Relaxed point defects in CdIn4As4Se (R3m)

Each is one defect in a periodic cell, named by the atoms that it adds and removes. Nearby atoms may have rearranged, and its site needn't be the most stable one. Unless it was free, the lattice is the bulk crystal's, which may come from another functional.

Zr in place of one In atom (As28Cd7In27Se7Zr, charge +1), relaxed in r2SCAN+rVV10:
70
Lattice="-8.5987 -7.4467 0 2.1497 -11.17 0 0 -2.4822 17.6174" pbc="T T T"
Cd 2.147 -11.159 0
As -6.45 -18.621 2.627
As -4.297 -14.888 2.612
As -6.458 -11.166 2.565
As -2.16 -11.172 2.58
As 0.009 -7.468 2.602
As -4.303 -7.428 2.59
As -2.118 -3.704 2.583
Zr -6.435 -16.138 3.44
In -4.31 -12.371 3.475
In -0.026 -12.416 3.489
In -6.416 -8.712 3.479
In -2.184 -8.71 3.48
In -4.248 -4.961 3.478
In 0.016 -4.944 3.487
As -6.448 -16.128 6.087
As -4.299 -12.403 6.117
As 0.003 -12.409 6.125
As -6.453 -8.692 6.119
As -2.157 -8.679 6.12
As -0.009 -4.966 6.124
As -4.298 -4.946 6.117
In -4.272 -17.39 6.982
In -6.442 -13.633 6.993
In -2.145 -13.647 6.991
In -4.294 -9.933 6.992
In -0.014 -9.939 6.987
In -2.154 -6.209 6.992
In 0.006 -2.49 6.991
As -4.302 -17.369 9.624
As -6.452 -13.654 9.631
As -2.149 -13.644 9.633
As -4.301 -9.925 9.632
As 0.005 -9.921 9.626
As -2.155 -6.2 9.635
As -0.002 -2.483 9.633
In -6.441 -18.625 10.487
In -4.291 -14.897 10.49
In -6.443 -11.176 10.489
In -2.141 -11.171 10.488
In -4.295 -7.452 10.494
In -0.001 -7.45 10.495
In -2.146 -3.727 10.498
As -6.45 -18.614 13.137
As -4.301 -14.893 13.139
As -6.45 -11.168 13.137
As -2.147 -11.166 13.137
As -4.301 -7.448 13.144
As -0.002 -7.442 13.144
As -2.157 -3.721 13.148
In -6.445 -16.142 13.975
In -2.15 -16.146 13.985
In -4.291 -12.417 13.968
In 0.007 -12.416 13.979
In -6.446 -8.696 13.978
In -2.141 -8.697 13.982
In 0.004 -4.965 13.977
Se -6.456 -16.127 16.604
Se -2.16 -16.142 16.612
Se -4.298 -12.405 16.591
Se -0.008 -12.412 16.607
Se -6.45 -8.69 16.608
Se -2.15 -8.683 16.609
Se -0.007 -4.944 16.603
Cd -4.311 -17.379 17.604
Cd -2.16 -13.659 17.601
Cd -6.451 -13.637 17.586
Cd -4.296 -9.935 17.612
Cd -0.005 -9.93 17.596
Cd -2.146 -6.201 17.605

Zr in place of one In atom (As28Cd7In27Se7Zr, charge -1, atomic moments summing to 1.2 μB), relaxed in r2SCAN+rVV10:
70
Lattice="-8.5987 -7.4467 0 2.1497 -11.17 0 0 -2.4822 17.6174" pbc="T T T"
Cd -4.236 -14.939 0.042
Cd -6.452 -11.111 0.025
Cd -0.065 -7.495 0.031
As -6.458 -18.614 2.577
As -4.294 -14.896 2.63
As -6.46 -11.152 2.618
As -2.162 -11.165 2.588
As -0.024 -7.453 2.62
As -4.309 -7.436 2.587
As -2.162 -3.718 2.582
In -6.45 -16.146 3.456
In -4.3 -12.412 3.463
In -0.003 -12.413 3.451
In -6.45 -8.678 3.469
In -2.167 -8.698 3.472
In -4.287 -4.974 3.482
In -0.011 -4.969 3.452
As -6.451 -16.138 6.105
As -4.303 -12.407 6.114
As -0.006 -12.41 6.101
As -6.455 -8.678 6.117
As -2.159 -8.689 6.118
As -4.297 -4.964 6.127
As -0.008 -4.971 6.102
In -4.294 -17.377 6.996
In -6.447 -13.663 6.973
In -2.146 -13.656 6.989
In -4.302 -9.934 6.99
In 0.005 -9.938 6.977
In -2.144 -6.218 6.995
In 0.001 -2.495 6.963
As -4.301 -17.362 9.635
As -6.45 -13.655 9.611
As -2.143 -13.642 9.63
As -4.302 -9.922 9.631
As 0.005 -9.922 9.617
As -2.147 -6.207 9.634
As 0.002 -2.491 9.604
In -6.439 -18.64 10.486
In -4.288 -14.881 10.528
In -6.444 -11.185 10.491
In -2.136 -11.165 10.498
In 0.011 -7.452 10.517
In -4.3 -7.445 10.506
In -2.138 -3.73 10.495
As -6.442 -18.564 13.122
As -6.451 -11.179 13.129
As -2.136 -11.133 13.136
As -4.32 -7.417 13.143
As -2.144 -3.716 13.133
As -4.38 -14.887 13.167
As 0.067 -7.476 13.161
In -2.181 -16.077 13.933
In -4.269 -12.402 13.934
In 0.036 -12.395 13.923
In -6.472 -8.692 13.915
In -2.144 -8.631 13.928
In -0.003 -4.984 13.927
Zr -6.437 -16.169 14.176
Se -2.145 -16.143 16.585
Se -4.3 -12.403 16.584
Se -0.021 -12.426 16.574
Se -6.453 -8.694 16.57
Se -2.16 -8.691 16.577
Se -0.005 -4.957 16.575
Se -6.451 -16.153 16.798
Cd -2.165 -13.668 17.606
Cd 2.144 -13.642 17.592
Cd -4.307 -9.927 17.601
Cd -2.142 -6.216 17.599

Zr in place of one In atom (As28Cd7In27Se7Zr, atomic moments summing to 0.6 μB), loosely relaxed in r2SCAN+rVV10:
70
Lattice="-8.5987 -7.4467 0 2.1497 -11.17 0 0 -2.4822 17.6174" pbc="T T T"
Cd -4.24 -14.922 0.039
Cd -2.157 -11.17 0.002
Cd -6.45 -11.082 0.038
Cd -0.076 -7.472 0.039
Cd -2.151 -3.716 0
As -6.456 -18.613 2.591
As -4.297 -14.887 2.623
As -6.454 -11.153 2.621
As -2.154 -11.157 2.594
As -4.307 -7.435 2.587
As -0.012 -7.443 2.62
As -2.158 -3.711 2.593
In -6.445 -16.145 3.456
In -4.291 -12.406 3.461
In 0 -12.41 3.461
In -6.445 -8.679 3.466
In -2.16 -8.688 3.465
In -4.286 -4.971 3.47
In -0.005 -4.963 3.455
As -6.45 -16.13 6.106
As -4.297 -12.403 6.112
As -0.006 -12.406 6.11
As -6.451 -8.678 6.111
As -2.158 -8.681 6.111
As -4.294 -4.962 6.119
As -0.006 -4.966 6.103
In -4.292 -17.376 6.971
In -6.441 -13.654 6.961
In -2.145 -13.658 6.98
In -4.296 -9.93 6.975
In 0.002 -9.929 6.963
In -2.14 -6.213 6.987
In 0.004 -2.492 6.951
As -4.297 -17.371 9.617
As -2.146 -13.654 9.631
As -6.45 -13.649 9.609
As -4.296 -9.922 9.62
As -0.008 -9.925 9.608
As -2.144 -6.209 9.638
As 0.003 -2.498 9.593
In -6.447 -18.641 10.43
In -4.298 -14.896 10.484
In -6.436 -11.177 10.471
In -2.144 -11.178 10.486
In -4.295 -7.452 10.495
In 0.018 -7.459 10.49
In -2.133 -3.731 10.485
As -6.457 -18.618 13.084
As -4.357 -14.894 13.144
As -6.442 -11.155 13.115
As -2.148 -11.144 13.132
As -4.307 -7.402 13.137
As -2.112 -3.708 13.13
As 0.083 -7.492 13.155
In -2.145 -16.069 13.948
In -4.289 -12.393 13.95
In 0.002 -12.4 13.965
In -6.443 -8.679 13.952
In -2.145 -8.641 13.953
In 0.029 -4.985 13.95
Zr -6.417 -16.211 14.147
Se -2.149 -16.123 16.585
Se -4.295 -12.398 16.581
Se -0.008 -12.406 16.59
Se -6.463 -8.682 16.584
Se -2.165 -8.674 16.587
Se -0.008 -4.955 16.582
Se -6.458 -16.119 16.734
Cd 2.142 -13.649 17.614
Cd -4.309 -9.921 17.608

Ge in place of one As atom (As27Cd7GeIn28Se7, charge +1), relaxed in r2SCAN+rVV10:
70
Lattice="-8.5987 -7.4467 0 2.1497 -11.17 0 0 -2.4822 17.6174" pbc="T T T"
Cd -2.193 -3.814 0.038
Cd -0.023 -0.08 0.02
Cd -2.224 -11.405 0.106
Cd -4.148 -7.596 0.067
Cd -6.479 -10.791 0.16
As -4.345 -14.896 2.509
As 0.028 -7.439 2.543
As -6.433 -18.634 2.613
As -4.284 -7.478 2.645
As -2.177 -3.727 2.62
As -6.461 -11.187 2.675
As -2.149 -11.189 2.666
In -4.343 -4.979 3.42
In -6.444 -16.155 3.46
In -4.283 -12.455 3.464
In 0.03 -12.428 3.482
In -6.442 -8.696 3.526
In -2.1 -8.696 3.465
In -0.036 -4.983 3.477
As -6.452 -16.094 6.112
As -4.314 -12.387 6.105
As 0.013 -12.371 6.128
As -2.127 -8.646 6.115
As -4.332 -4.918 6.074
As -0.009 -4.895 6.14
As -6.444 -8.649 6.171
In -2.141 -13.616 6.933
In -2.171 -6.156 6.924
In -4.303 -17.337 6.993
In -6.458 -13.62 6.97
In -4.269 -9.91 6.956
In 0.023 -9.905 6.988
In 0.004 -2.414 7.058
As -6.457 -13.558 9.613
As -2.105 -13.531 9.568
As -4.289 -9.851 9.607
As -2.207 -6.074 9.567
As -4.261 -17.262 9.66
As -0.033 -9.814 9.656
As -0.003 -2.308 9.763
In -4.237 -14.752 10.408
In -0.06 -7.306 10.399
In -6.432 -11.084 10.477
In -2.157 -11.099 10.512
In -4.275 -7.394 10.504
In -2.154 -3.633 10.509
In -6.441 -18.387 10.56
As -4.16 -14.766 13.046
As -0.11 -7.294 13.041
As -6.451 -11.108 13.125
As -4.269 -7.452 13.149
As -0.047 -14.841 13.152
As -2.153 -11.135 13.159
In -6.436 -15.858 13.456
Ge -6.464 -18.521 13.725
In -2.132 -16.17 13.997
In -4.316 -12.337 13.977
In -2.117 -8.684 13.999
In -0.005 -4.858 13.955
In -0.061 -12.417 14.094
In -6.391 -8.674 14.07
Se -6.461 -17.015 15.871
Se -2.215 -16.291 16.603
Se -4.268 -12.542 16.593
Se -2.083 -8.754 16.612
Se -0.061 -5.048 16.572
Se -0.12 -12.636 16.704
Se -6.346 -8.958 16.676
Cd -4.352 -17.616 17.536
Cd 0.018 -10.115 17.562

Ge in place of one As atom (As63Cd16GeIn64Se16, charge -1), relaxed in r2SCAN+rVV10:
160
Lattice="-17.1973 0 0 -8.5987 -14.8933 0 -8.5987 4.9644 17.6174" pbc="T T T"
Cd -17.199 -14.885 0.021
Cd -19.347 -11.168 0.017
Cd -15.053 -11.173 0.018
Cd -10.75 -11.168 0.006
Cd -6.456 -11.164 0.004
Cd -21.491 -7.452 0.021
Cd -12.908 -7.453 0.019
Cd -17.196 -7.449 0.015
Cd -8.605 -7.432 -0.001
Cd -15.04 -3.722 0.005
Cd -6.466 -3.734 -0.002
Cd -2.156 -3.725 0.006
Cd -17.199 -0.001 0.008
Cd -12.896 -0.004 0.005
Cd -4.304 -0.011 0.005
As -23.647 -11.168 2.598
As -19.344 -11.167 2.608
As -15.056 -11.169 2.609
As -10.753 -11.17 2.599
As -17.199 -7.453 2.606
As -12.906 -7.451 2.612
As -21.493 -7.45 2.613
As -8.602 -7.448 2.597
As -19.349 -3.726 2.6
As -15.048 -3.726 2.598
As -10.751 -3.724 2.594
As -6.451 -3.724 2.596
As -17.199 0 2.602
As -12.898 0.001 2.599
As -8.601 0.005 2.612
As -4.304 -0.001 2.599
In -25.797 -12.409 3.464
In -21.495 -12.41 3.462
In -17.2 -12.412 3.479
In -12.903 -12.412 3.462
In -23.65 -8.686 3.465
In -19.347 -8.689 3.478
In -15.05 -8.69 3.479
In -10.749 -8.687 3.466
In -21.501 -4.965 3.465
In -17.198 -4.969 3.461
In -12.896 -4.966 3.465
In -8.6 -4.966 3.46
In -19.351 -1.244 3.465
In -15.046 -1.244 3.465
In -10.749 -1.246 3.465
In -6.452 -1.246 3.465
As -25.797 -12.412 6.112
As -21.494 -12.407 6.107
As -17.2 -12.408 6.127
As -12.903 -12.409 6.108
As -23.648 -8.689 6.117
As -19.346 -8.687 6.126
As -15.051 -8.688 6.126
As -10.749 -8.69 6.118
As -21.496 -4.96 6.117
As -17.199 -4.968 6.106
As -12.902 -4.962 6.116
As -8.601 -4.963 6.114
As -19.346 -1.238 6.113
As -15.053 -1.238 6.113
As -10.754 -1.24 6.117
As -6.449 -1.239 6.117
In -25.796 -9.933 6.989
In -21.496 -9.93 6.985
In -17.198 -9.929 6.994
In -12.9 -9.932 6.986
In -23.646 -6.205 6.981
In -19.345 -6.204 6.985
In -15.051 -6.204 6.987
In -10.751 -6.206 6.981
In -21.494 -2.478 6.988
In -17.198 -2.489 6.982
In -12.904 -2.48 6.989
In -8.6 -2.48 6.981
In -19.353 1.245 6.983
In -15.042 1.245 6.983
In -10.752 1.242 6.987
In -6.449 1.243 6.986
As -25.794 -9.939 9.638
As -21.499 -9.93 9.632
As -17.197 -9.93 9.641
As -12.893 -9.932 9.633
As -23.647 -6.204 9.633
As -19.347 -6.2 9.632
As -15.048 -6.2 9.634
As -10.749 -6.205 9.633
As -21.489 -2.473 9.637
As -17.2 -2.469 9.614
As -12.911 -2.479 9.637
As -8.6 -2.483 9.633
As -19.333 1.235 9.615
As -15.058 1.233 9.615
As -10.754 1.236 9.634
As -6.446 1.239 9.633
In -27.946 -11.189 10.509
In -23.641 -11.19 10.508
In -19.349 -11.175 10.498
In -15.043 -11.173 10.498
In -25.796 -7.455 10.497
In -12.902 -7.45 10.496
In -21.492 -7.449 10.495
In -17.198 -7.445 10.497
In -23.639 -3.719 10.495
In -19.332 -3.716 10.507
In -15.068 -3.717 10.51
In -10.757 -3.72 10.496
In -21.481 0.013 10.508
In -12.914 0.007 10.51
In -8.599 0.003 10.495
In -17.195 -0.004 10.564
As -19.35 -11.18 13.148
As -15.038 -11.172 13.148
As -25.792 -7.449 13.15
As -21.501 -7.448 13.146
As -17.201 -7.445 13.148
As -12.895 -7.447 13.146
As -23.646 -3.721 13.148
As -10.755 -3.727 13.149
Ge -17.197 -0.006 13.146
As -8.599 -0.004 13.144
As -27.924 -11.165 13.155
As -23.658 -11.17 13.153
As -19.363 -3.715 13.154
As -15.043 -3.715 13.156
As -21.497 -0.014 13.153
As -12.896 -0.021 13.156
In -27.947 -8.695 13.98
In -23.64 -8.702 13.982
In -19.35 -8.695 13.979
In -15.048 -8.688 13.979
In -25.797 -4.965 13.98
In -21.492 -4.969 13.982
In -12.913 -4.967 13.982
In -17.204 -4.95 13.97
In -23.641 -1.232 13.981
In -19.295 -1.213 13.978
In -15.1 -1.213 13.983
In -10.749 -1.24 13.983
In -17.191 2.415 13.983
In -21.473 2.474 13.969
In -12.912 2.463 13.97
In -8.594 2.48 13.978
Se -32.245 -8.685 16.603
Se -27.946 -8.679 16.605
Se -23.647 -8.683 16.606
Se -19.351 -8.689 16.603
Se -30.092 -4.966 16.606
Se -25.797 -4.963 16.603
Se -21.507 -4.968 16.605
Se -17.203 -4.958 16.598
Se -19.374 -1.255 16.62
Se -15.028 -1.257 16.624
Se -27.941 -1.245 16.607
Se -23.652 -1.242 16.605
Se -25.796 2.481 16.603
Se -21.49 2.482 16.597
Se -17.197 2.511 16.624
Se -12.905 2.475 16.599
Cd -19.332 1.231 17.613

One Se vacancy (As28Cd7In28Se6), relaxed in r2SCAN+rVV10:
69
Lattice="8.5987 7.4467 0 -10.7483 3.7233 0 -21.4966 4.9644 17.6174" pbc="T T T"
Cd -2.431 3.577 0.101
Cd 2.451 3.568 0.098
As -0.002 7.34 2.302
As -10.76 3.66 2.575
As -6.443 3.69 2.561
As -2.128 3.721 2.637
As -8.607 7.435 2.631
As -4.309 7.417 2.579
As 4.302 7.432 2.581
In 0.008 9.816 3.323
In -2.112 6.241 3.436
In -8.635 9.956 3.417
In -4.3 2.459 3.472
In -10.741 6.132 3.45
In -6.441 6.163 3.473
In -4.318 9.891 3.473
As -8.601 2.447 6.01
As -15.043 6.21 6.118
As -10.749 6.202 6.098
As -6.449 6.194 6.119
As -8.61 9.937 6.072
As -4.309 9.922 6.124
As -12.886 9.96 6.097
In -8.606 4.925 6.941
In -12.892 4.962 6.988
In -15.023 8.697 6.982
In -10.749 8.695 6.967
In -6.473 8.687 6.978
In -2.137 8.719 7.009
In -8.611 12.417 6.963
As -17.205 4.995 9.611
As -12.896 4.992 9.64
As -19.352 8.705 9.605
As -15.015 8.716 9.639
As -10.754 8.724 9.617
As -6.479 8.699 9.634
As -12.893 12.509 9.674
In -15.056 3.746 10.481
In -17.188 7.485 10.476
In -12.868 7.464 10.545
In -8.634 7.454 10.525
In -15.041 11.215 10.475
In -10.758 11.208 10.503
In -21.493 7.555 10.621
As -25.791 7.497 13.13
As -17.2 7.503 13.128
As -15.049 11.244 13.128
As -12.783 7.434 13.202
As -19.476 11.165 13.186
As -10.759 11.21 13.151
As -21.485 7.736 13.309
In -23.587 6.302 13.93
In -19.394 6.274 13.919
In -15.014 6.281 13.915
In -17.241 10.02 13.903
In -12.931 9.935 13.953
In -19.325 13.666 13.952
In -21.494 10.149 14.722
Se -23.626 6.186 16.577
Se -19.369 6.188 16.57
Se -25.839 9.935 16.566
Se -17.168 9.957 16.555
Se -23.565 13.572 16.584
Se -19.426 13.566 16.583
Cd -21.497 11.819 17.238
Cd -27.983 8.605 17.581
Cd -25.748 12.434 17.601
Cd -17.231 12.438 17.603
Cd -23.642 16.054 17.606
